Relaxed structures: Fm-3m LaS(100) on Fm-3m TaC(100)

5 cells of LaS(100) on 8 of TaC(100), with [031] along [001]; the film is strained by −3.9% and −3.9% in the plane and +1.2% along its normal. The learned potential PET-MAD placed the film on the substrate, for up to three pairs of terminations. DFT then relaxed up to 6 Å on each side of the interface, with the rest of the substrate held and the rest of the film rigid, and the same atoms of each slab alone.

The interface (48 C, 20 La, 20 S and 48 Ta atoms), relaxed in r2SCAN+rVV10:
136
Lattice="6.3008 6.3008 0 -6.3008 6.3008 0 0 0 38.4" pbc="T T F"
C 0.004 0.003 7.469
C -3.147 3.153 7.469
C 0.004 3.153 7.469
C 3.154 3.153 7.469
C -3.147 6.303 7.469
C 0.004 6.303 7.469
C 3.154 6.303 7.469
C 0.004 9.454 7.469
Ta -1.571 1.579 7.691
Ta 1.579 1.579 7.691
Ta -4.721 4.73 7.691
Ta -1.571 4.73 7.691
Ta 1.579 4.73 7.691
Ta 4.73 4.73 7.691
Ta -1.571 7.88 7.691
Ta 1.579 7.88 7.691
C -1.575 1.576 9.749
C 1.576 1.576 9.749
C -4.725 4.726 9.749
C -1.575 4.726 9.749
C 1.576 4.726 9.749
C 4.726 4.726 9.749
C -1.575 7.876 9.749
C 1.576 7.876 9.749
Ta 0 0 9.828
Ta -3.15 3.15 9.828
Ta 0 3.15 9.828
Ta 3.151 3.15 9.828
Ta -3.15 6.301 9.828
Ta 0 6.301 9.828
Ta 3.151 6.301 9.828
Ta 0 9.451 9.828
C 0 0 12
Ta -1.575 1.575 12
Ta 1.575 1.575 12
C -3.15 3.15 12
C 0 3.15 12
C 3.15 3.15 12
Ta -4.726 4.726 12
Ta -1.575 4.726 12
Ta 1.575 4.726 12
Ta 4.726 4.726 12
C -3.15 6.301 12
C 0 6.301 12
C 3.15 6.301 12
Ta -1.575 7.876 12
Ta 1.575 7.876 12
C 0 9.451 12
C -1.572 1.572 14.184
C 1.575 1.583 14.199
Ta 0.032 3.18 14.24
C -1.572 4.727 14.202
C 1.564 4.721 14.203
C -1.569 7.88 14.22
C 1.562 7.869 14.213
C -1.559 11.023 14.211
C 1.567 11.023 14.207
Ta 0.032 12.565 14.248
Ta -3.177 3.198 14.257
Ta 3.126 3.197 14.269
Ta -3.181 6.268 14.265
Ta 0.027 6.258 14.274
Ta 3.119 6.255 14.259
Ta 0.03 9.485 14.28
C 0.006 0.01 16.435
C -0.023 3.15 16.42
Ta -4.7 4.723 16.43
Ta -1.647 4.737 16.404
Ta 1.59 4.743 16.419
Ta 1.583 7.837 16.43
Ta 4.678 7.839 16.352
Ta -4.678 7.896 16.394
C 3.138 9.422 16.45
Ta -1.585 11.011 16.423
C 3.15 3.157 16.499
C -3.155 6.315 16.482
C -0.025 6.295 16.487
C 3.157 6.287 16.465
Ta -1.604 7.878 16.453
C 0.002 9.441 16.498
Ta 0.043 0.065 18.486
Ta -0.073 3.141 18.462
Ta 3.208 6.27 18.538
Ta 3.152 9.366 18.513
Ta 3.118 3.186 18.583
Ta -3.175 6.314 18.568
Ta -0.042 6.26 18.57
Ta 0.033 9.457 18.59
C 4.735 7.859 18.686
C 1.554 1.616 18.791
C -1.625 4.701 18.797
C 1.568 7.826 18.818
C -1.577 7.886 18.825
C -1.537 11.041 18.843
C -4.708 4.725 18.852
C 1.547 4.719 18.863
La -3.137 4.422 21.404
La 5.538 5.546 21.449
La 1.874 6.938 21.423
La 0.734 3.048 21.489
La -1.908 8.058 21.459
S -0.573 5.576 22.099
S 4.432 8.166 22.103
S 0.594 9.416 22.063
S 3.119 4.341 22.182
S -4.487 6.821 22.158
S 0.619 3.079 24.853
S -3.161 4.342 24.851
S 1.879 6.867 24.858
S -1.9 8.119 24.857
S -0.647 11.903 24.863
La 3.137 4.34 25.008
La -0.636 5.602 24.975
La -4.423 6.856 24.994
La 4.398 8.126 24.957
La 0.615 9.386 24.965
La 0.62 3.083 27.925
La -3.161 4.343 27.925
S 3.14 4.343 27.921
S -0.641 5.603 27.921
S -4.421 6.864 27.921
La 1.88 6.863 27.925
La -1.9 8.123 27.925
S 4.4 8.124 27.921
S 0.619 9.384 27.921
La -0.64 11.903 27.925
La 3.141 4.345 30.764
La -0.639 5.605 30.764
La -4.42 6.865 30.764
La 4.401 8.125 30.764
La 0.621 9.385 30.764
S 0.621 3.084 31.045
S -3.159 4.345 31.045
S 1.882 6.865 31.045
S -1.899 8.125 31.045
S -0.639 11.906 31.045

The slab of Fm-3m TaC(100) alone (48 C and 48 Ta atoms), relaxed in r2SCAN+rVV10:
96
Lattice="6.3008 6.3008 0 -6.3008 6.3008 0 0 0 25.6" pbc="T T F"
C 0.004 0.003 7.161
C -3.147 3.153 7.161
C 0.004 3.153 7.161
C 3.154 3.153 7.161
C -3.147 6.303 7.161
C 0.004 6.303 7.161
C 3.154 6.303 7.161
C 0.004 9.454 7.161
Ta -1.571 1.579 7.383
Ta 1.579 1.579 7.383
Ta -4.721 4.73 7.383
Ta -1.571 4.73 7.383
Ta 1.579 4.73 7.383
Ta 4.73 4.73 7.383
Ta -1.571 7.88 7.383
Ta 1.579 7.88 7.383
C -1.575 1.576 9.441
C 1.576 1.576 9.441
C -4.725 4.726 9.441
C -1.575 4.726 9.441
C 1.576 4.726 9.441
C 4.726 4.726 9.441
C -1.575 7.876 9.441
C 1.576 7.876 9.441
Ta 0 0 9.52
Ta -3.15 3.15 9.52
Ta 0 3.15 9.52
Ta 3.151 3.15 9.52
Ta -3.15 6.301 9.52
Ta 0 6.301 9.52
Ta 3.151 6.301 9.52
Ta 0 9.451 9.52
C 0 0 11.692
Ta -1.575 1.575 11.692
Ta 1.575 1.575 11.692
C -3.15 3.15 11.692
C 0 3.15 11.692
C 3.15 3.15 11.692
Ta -4.726 4.726 11.692
Ta -1.575 4.726 11.692
Ta 1.575 4.726 11.692
Ta 4.726 4.726 11.692
C -3.15 6.301 11.692
C 0 6.301 11.692
C 3.15 6.301 11.692
Ta -1.575 7.876 11.692
Ta 1.575 7.876 11.692
C 0 9.451 11.692
C -1.566 1.585 13.915
C 1.565 1.584 13.915
C -1.566 4.716 13.915
C 1.566 4.716 13.915
C -1.566 7.886 13.915
C 1.565 7.885 13.915
C -1.566 11.017 13.915
C 1.566 11.017 13.915
Ta -0.002 0.002 13.977
Ta -0.001 3.148 13.977
Ta -3.149 3.152 13.976
Ta 3.152 3.153 13.976
Ta -3.149 6.3 13.974
Ta -0.002 6.303 13.977
Ta 3.151 6.3 13.974
Ta -0.001 9.45 13.978
Ta -4.669 4.781 16.122
Ta -1.632 4.782 16.123
Ta 1.632 4.781 16.122
Ta 4.669 4.782 16.123
Ta -4.669 7.82 16.122
Ta -1.631 7.819 16.123
Ta 1.632 7.82 16.122
Ta 4.669 7.819 16.123
C 0.001 0 16.179
C -3.15 3.15 16.178
C 0 3.15 16.175
C 3.151 3.15 16.178
C -3.151 6.301 16.188
C 0.001 6.301 16.179
C 3.15 6.301 16.188
C 0 9.451 16.175
Ta 0 0 18.245
Ta -3.15 3.15 18.245
Ta 0 3.15 18.226
Ta 3.15 3.15 18.245
Ta 0 6.301 18.245
Ta 0 9.451 18.226
Ta -3.151 6.301 18.269
Ta 3.15 6.301 18.269
C -1.571 1.579 18.425
C 1.571 1.58 18.425
C -1.571 4.721 18.425
C 1.571 4.721 18.425
C -1.571 7.88 18.425
C 1.571 7.88 18.425
C -1.571 11.022 18.425
C 1.571 11.022 18.425

The strained slab of Fm-3m LaS(100) alone (20 La and 20 S atoms), relaxed in r2SCAN+rVV10:
40
Lattice="6.3008 6.3008 0 -6.3008 6.3008 0 0 0 22.4" pbc="T T F"
S 3.219 4.272 6.569
S -0.561 5.532 6.57
S -4.342 6.793 6.569
S 4.479 8.053 6.569
S 0.699 9.313 6.569
La 0.699 3.012 6.856
La -3.082 4.272 6.856
La 1.959 6.793 6.856
La -1.821 8.053 6.856
La -0.561 11.833 6.856
La 3.219 4.271 9.62
La -0.561 5.531 9.621
La -4.342 6.791 9.62
La 4.479 8.051 9.62
La 0.699 9.312 9.62
S 0.699 3.011 9.731
S -3.082 4.271 9.731
S 1.959 6.791 9.731
S -1.822 8.052 9.731
S -0.561 11.832 9.731
La 0.699 3.008 12.672
La -3.081 4.269 12.672
S 3.219 4.269 12.668
S -0.561 5.529 12.668
S -4.342 6.789 12.668
La 1.959 6.789 12.672
La -1.821 8.049 12.672
S 4.479 8.05 12.668
S 0.699 9.31 12.668
La -0.561 11.829 12.672
La 3.22 4.271 15.512
La -0.56 5.531 15.512
La -4.341 6.791 15.512
La 4.481 8.051 15.512
La 0.7 9.311 15.512
S 0.701 3.01 15.793
S -3.08 4.271 15.793
S 1.961 6.791 15.793
S -1.819 8.051 15.793
S -0.559 11.832 15.793
